Relaxed structures from a DFT study of CHCCHC adsorbed on Ni(111)

They can include metastable forms and reference structures, such as a clean host or a free molecule. Learned potentials proposed many of the starting structures, and made any amorphous part.

A slab (C4H2Ni64, net moment 37.3 μB), relaxed in rev-vdW-DF2 with the first 32 atoms held:
70
Lattice="9.8909 0 0 -4.9455 8.5658 0 0 0 22.5" pbc="T T F"
Ni 0 0 6
Ni 2.473 0 6
Ni 4.946 0 6
Ni 7.418 0 6
Ni -1.236 2.141 6
Ni 1.236 2.141 6
Ni 3.709 2.141 6
Ni 6.182 2.141 6
Ni -2.473 4.283 6
Ni 0 4.283 6
Ni 2.473 4.283 6
Ni 4.946 4.283 6
Ni -3.709 6.424 6
Ni -1.236 6.424 6
Ni 1.236 6.424 6
Ni 3.709 6.424 6
Ni 0 1.428 8.019
Ni 2.473 1.428 8.019
Ni 4.946 1.428 8.019
Ni 7.418 1.428 8.019
Ni -1.236 3.569 8.019
Ni 1.236 3.569 8.019
Ni 3.709 3.569 8.019
Ni 6.182 3.569 8.019
Ni -2.473 5.71 8.019
Ni 0 5.71 8.019
Ni 2.473 5.71 8.019
Ni 4.946 5.71 8.019
Ni -3.709 7.852 8.019
Ni -1.236 7.852 8.019
Ni 1.236 7.852 8.019
Ni 3.709 7.852 8.019
Ni 1.248 0.699 10.046
Ni 3.703 0.695 10.045
Ni 6.188 0.711 10.021
Ni 0.005 2.842 10.031
Ni 2.475 2.847 10.031
Ni 4.953 2.851 10.025
Ni 7.427 2.859 10.032
Ni -1.223 4.992 10.03
Ni 1.237 4.99 10.029
Ni 3.707 4.998 10.021
Ni 6.182 5.006 10.035
Ni -2.472 7.126 10.034
Ni 0.009 7.127 10.026
Ni 2.48 7.144 10.022
Ni 4.953 7.135 10.046
Ni 8.663 0.731 10.051
Ni 4.988 0.01 12.018
Ni 7.427 0.001 12.028
Ni 9.867 0.007 12.03
Ni 1.283 2.102 12.033
Ni 3.712 2.119 12.026
Ni 6.159 2.112 12.014
Ni 2.482 4.269 12.029
Ni 4.886 4.265 12.004
Ni 7.331 4.279 12.044
Ni 1.275 6.415 12.014
Ni 3.691 6.42 12.027
Ni 0.064 4.247 12.082
Ni 6.107 6.441 12.137
Ni -1.138 6.457 12.06
Ni -2.467 8.531 12.129
Ni -1.212 2.125 12.175
C -1.202 3.605 13.263
C -2.251 5.715 13.446
C -2.461 7.077 13.505
C -2.087 4.415 14.031
H -2.417 7.661 14.437
H 7.185 4.042 14.855

A slab (C4H2Ni64, net moment 37.5 μB), relaxed in rev-vdW-DF2 with the first 32 atoms held:
70
Lattice="9.8909 0 0 -4.9455 8.5658 0 0 0 22.5" pbc="T T F"
Ni 0 0 6
Ni 2.473 0 6
Ni 4.946 0 6
Ni 7.418 0 6
Ni -1.236 2.141 6
Ni 1.236 2.141 6
Ni 3.709 2.141 6
Ni 6.182 2.141 6
Ni -2.473 4.283 6
Ni 0 4.283 6
Ni 2.473 4.283 6
Ni 4.946 4.283 6
Ni -3.709 6.424 6
Ni -1.236 6.424 6
Ni 1.236 6.424 6
Ni 3.709 6.424 6
Ni 0 1.428 8.019
Ni 2.473 1.428 8.019
Ni 4.946 1.428 8.019
Ni 7.418 1.428 8.019
Ni -1.236 3.569 8.019
Ni 1.236 3.569 8.019
Ni 3.709 3.569 8.019
Ni 6.182 3.569 8.019
Ni -2.473 5.71 8.019
Ni 0 5.71 8.019
Ni 2.473 5.71 8.019
Ni 4.946 5.71 8.019
Ni -3.709 7.852 8.019
Ni -1.236 7.852 8.019
Ni 1.236 7.852 8.019
Ni 3.709 7.852 8.019
Ni 1.237 0.707 10.024
Ni 3.717 0.713 10.03
Ni 6.189 0.723 10.046
Ni 8.649 0.708 10.021
Ni 0.002 2.848 10.044
Ni 2.482 2.85 10.03
Ni 7.428 2.857 10.02
Ni -1.225 5.003 10.023
Ni 1.244 4.996 10.028
Ni 3.717 4.992 10.021
Ni 6.19 4.999 10.02
Ni -2.458 7.131 10.048
Ni 2.455 7.13 10.044
Ni 4.941 7.136 10.02
Ni 4.971 2.847 10.053
Ni 0.004 7.137 10.053
Ni 2.473 0.017 12.031
Ni 4.954 0.037 12.038
Ni 1.272 2.103 12.024
Ni 3.728 2.139 12.035
Ni 2.519 4.262 12.018
Ni 4.926 4.299 12.015
Ni -2.494 4.368 12.041
Ni 3.703 6.418 12.021
Ni 6.146 6.469 12.006
Ni 2.476 8.525 12.025
Ni 4.95 8.555 12.025
Ni 8.683 2.083 12.084
Ni 0.091 4.208 12.054
Ni 1.227 6.417 12.12
Ni -1.245 6.509 12.132
Ni 6.194 2.132 12.178
C 7.487 2.862 13.26
C -1.091 4.81 13.441
C -0.022 5.683 13.492
C -2.135 4.026 14.036
H 0.497 5.947 14.425
H 7.139 4.375 14.871
